Relaxed crystal structures

YAl3N4 (P-43m), relaxed in r2SCAN:
{"group": "P-43m", "cell": {"a": 4.602}, "sites": [["Y", "1a", 0, 0, 0], ["Al", "3c", 0, 0.5, 0.5], ["N", "4e", 0.2728, 0.2728, 0.2728]]}

YAl3N4 (Pmn21), relaxed in r2SCAN:
{"group": "Pmn2_1", "cell": {"a": 6.598, "b": 5.658, "c": 5.152}, "sites": [["Y", "2a", 0, 0.8368, 0], ["Al", "2a", 0, 0.1906, 0.5203], ["Al", "4b", 0.2497, 0.3416, 0.0196], ["N", "2a", 0, 0.8477, 0.4605], ["N", "2a", 0, 0.2193, 0.8866], ["N", "4b", 0.2215, 0.353, 0.3828]]}
